Relaxed structures: Fm-3m Ir(111) on P3221 SiO2(10-11)

5 cells of Ir(111) on 1 of SiO2(10-11), with [1-21] along [1-210]; the film is strained by +3.8% and +1.0% in the plane and −1.0% along its normal. The learned potential PET-MAD placed the film on the substrate, for up to three pairs of terminations. DFT then relaxed up to 6 Å on each side of the interface, with the rest of the substrate held and the rest of the film rigid, and the same atoms of each slab alone.

The interface (Ir30O36Si18), relaxed in r2SCAN+rVV10:
84
Lattice="4.874 0 0 -2.437 6.8404 0 0 0 44.8" pbc="T T F"
O 3.217 0.142 6.707
O -1.694 5.485 6.854
Si 2.142 6.693 7.317
O 1.702 3.316 7.439
Si 2.88 4.304 7.897
O 0.51 1.047 8.051
Si 0.67 2.579 8.445
O -0.741 3.442 8.461
O 1.983 5.482 8.896
O 1.455 2.608 9.894
O 3.413 0.697 10.265
Si 1.172 5.924 10.286
O -0.284 5.261 10.487
Si 2.519 1.904 10.904
O 3.544 3.045 11.483
O 2.13 5.372 11.462
Si -1.305 4.657 11.61
O 1.675 1.264 12.119
O -0.762 5.041 13.078
Si 1.132 1.648 13.588
O 1.107 3.26 13.714
O -0.345 1.033 13.783
Si 0.173 4.455 14.259
O 2.092 1.036 14.736
O 1.107 5.65 14.804
Si 3.569 0.421 14.931
O -0.762 3.869 15.441
O 4.112 0.805 16.399
Si -1.305 4.253 16.909
O -1.33 5.864 17.036
O 2.092 3.638 17.104
Si 0.173 0.219 17.581
O 1.107 1.414 18.126
O -0.345 3.641 18.058
Si 1.132 3.026 18.253
O 1.675 6.474 18.763
O 1.675 3.41 19.721
Si 1.116 6.761 20.248
O -0.309 6.008 20.363
O 3.38 1.512 20.471
Si 2.479 2.753 20.962
O 2.142 6.192 21.365
O 3.448 3.899 21.566
Si -1.28 5.513 21.557
O 1.395 2.252 22.051
O -0.594 5.96 22.947
Si 0.877 2.444 23.566
O -0.61 1.836 23.759
O 0.934 4.018 23.948
Si 0.004 5.301 24.299
O 1.816 1.589 24.566
Si 3.362 1.314 25.021
O 0.999 6.447 25.001
O -1.223 4.918 25.244
Ir 3.7 2.034 27.196
Ir -1.19 4.783 27.225
Ir 1.246 6.147 27.226
Ir 1.22 0.726 27.284
Ir 1.251 3.407 27.279
Ir -2.019 6.154 29.343
Ir 2.86 0.703 29.39
Ir 0.439 2.066 29.411
Ir 2.878 3.442 29.374
Ir 0.418 4.809 29.352
Ir 4.486 0.705 31.549
Ir 2.063 2.07 31.569
Ir -0.385 3.433 31.551
Ir 2.049 4.82 31.561
Ir -0.39 6.164 31.552
Ir 1.234 0.703 33.747
Ir 3.671 2.071 33.747
Ir 1.234 3.439 33.747
Ir -1.203 4.807 33.747
Ir 1.233 6.175 33.747
Ir 2.849 0.703 35.928
Ir 0.412 2.071 35.928
Ir 2.849 3.439 35.928
Ir 0.412 4.807 35.928
Ir -2.025 6.175 35.928
Ir 4.457 0.7 38.053
Ir 2.02 2.068 38.053
Ir -0.417 3.437 38.053
Ir 2.02 4.805 38.053
Ir -0.417 6.173 38.053

The strained slab of Fm-3m Ir(111) alone (Ir30), relaxed in r2SCAN+rVV10:
30
Lattice="4.874 0 0 -2.437 6.8404 0 0 0 24" pbc="T T F"
Ir 1.246 0.699 6.619
Ir 3.683 2.067 6.619
Ir 1.246 3.435 6.619
Ir -1.191 4.803 6.619
Ir 1.246 6.171 6.619
Ir 2.864 0.705 8.742
Ir 0.426 2.073 8.742
Ir 2.864 3.441 8.742
Ir 0.427 4.809 8.742
Ir -2.01 6.177 8.742
Ir 4.467 0.71 10.912
Ir 2.03 2.078 10.912
Ir -0.407 3.446 10.912
Ir 2.03 4.814 10.912
Ir -0.407 6.182 10.912
Ir 1.233 0.708 13.108
Ir 3.67 2.076 13.108
Ir 1.233 3.444 13.108
Ir -1.204 4.812 13.108
Ir 1.233 6.18 13.108
Ir 2.848 0.707 15.289
Ir 0.411 2.075 15.289
Ir 2.848 3.443 15.289
Ir 0.411 4.811 15.289
Ir -2.026 6.179 15.289
Ir 4.457 0.705 17.414
Ir 2.02 2.073 17.414
Ir -0.417 3.441 17.414
Ir 2.02 4.809 17.414
Ir -0.417 6.177 17.414

The interface (Ir30O36Si18), relaxed in r2SCAN+rVV10:
84
Lattice="4.874 0 0 -2.437 6.8404 0 0 0 46.08" pbc="T T F"
O -0.618 2.595 6.825
Si 3.633 3.105 8.118
O -1.223 4.836 8.318
O 2.072 2.795 8.506
Si -1.845 5.871 9.28
O 1.151 0.482 9.376
O -0.416 2.668 9.514
Si 1.095 2.146 9.567
O 1.733 5.514 10.123
O 1.631 2.411 11.075
Si 1.123 5.906 11.597
O 3.544 0.659 11.7
O -0.387 5.304 11.692
Si 2.595 1.862 12.226
O 2.075 5.252 12.712
O 3.544 3.045 12.771
Si -1.305 4.657 12.898
O 1.675 1.264 13.408
O -0.762 5.041 14.366
Si 1.132 1.648 14.876
O 1.107 3.26 15.003
O -0.345 1.033 15.071
Si 0.173 4.455 15.548
O 2.092 1.036 16.024
O 1.107 5.65 16.093
Si 3.569 0.421 16.219
O -0.762 3.869 16.729
O 4.112 0.805 17.688
Si -1.305 4.253 18.198
O -1.33 5.864 18.324
O 2.092 3.638 18.393
Si 0.173 0.219 18.869
O -0.345 3.641 19.346
O 1.107 1.414 19.414
Si 1.132 3.026 19.541
O 1.675 6.474 20.051
O 1.675 3.41 21.009
O 3.518 1.595 21.601
Si 1.208 6.824 21.571
O -0.216 6.176 21.935
Si 2.611 2.797 22.18
O -1.285 3.945 22.741
O 2.216 6.216 22.67
Si -1.24 5.535 23.008
O 1.595 2.296 23.309
O 4.269 1.576 24.292
O -0.887 5.761 24.58
Si 0.788 2.373 24.706
O 0.779 3.92 25.214
Si 3.391 1.173 25.605
O 1.797 1.485 25.681
Si -0.037 5.191 25.888
O 1.152 6.433 26.037
O -0.671 2.204 26.521
Ir -0.785 5.075 28.168
Ir 1.62 6.397 28.323
Ir 1.606 0.966 28.39
Ir 1.629 3.7 28.39
Ir -0.813 2.337 28.452
Ir 0.003 0.945 30.492
Ir 2.44 2.332 30.492
Ir 0 3.716 30.504
Ir 2.44 5.075 30.477
Ir -0.013 6.425 30.479
Ir 3.258 0.957 32.66
Ir 0.813 2.319 32.678
Ir 3.252 3.694 32.67
Ir 0.806 5.068 32.682
Ir -1.621 6.415 32.667
Ir 1.632 0.952 34.862
Ir -0.805 2.32 34.862
Ir 1.632 3.688 34.862
Ir -0.805 5.056 34.862
Ir 1.632 6.424 34.862
Ir 0.017 0.951 37.043
Ir 2.454 2.319 37.043
Ir 0.017 3.687 37.043
Ir 2.454 5.055 37.043
Ir 0.017 6.423 37.043
Ir 3.282 0.949 39.168
Ir 0.845 2.317 39.168
Ir 3.282 3.685 39.168
Ir 0.845 5.053 39.168
Ir -1.592 6.421 39.168
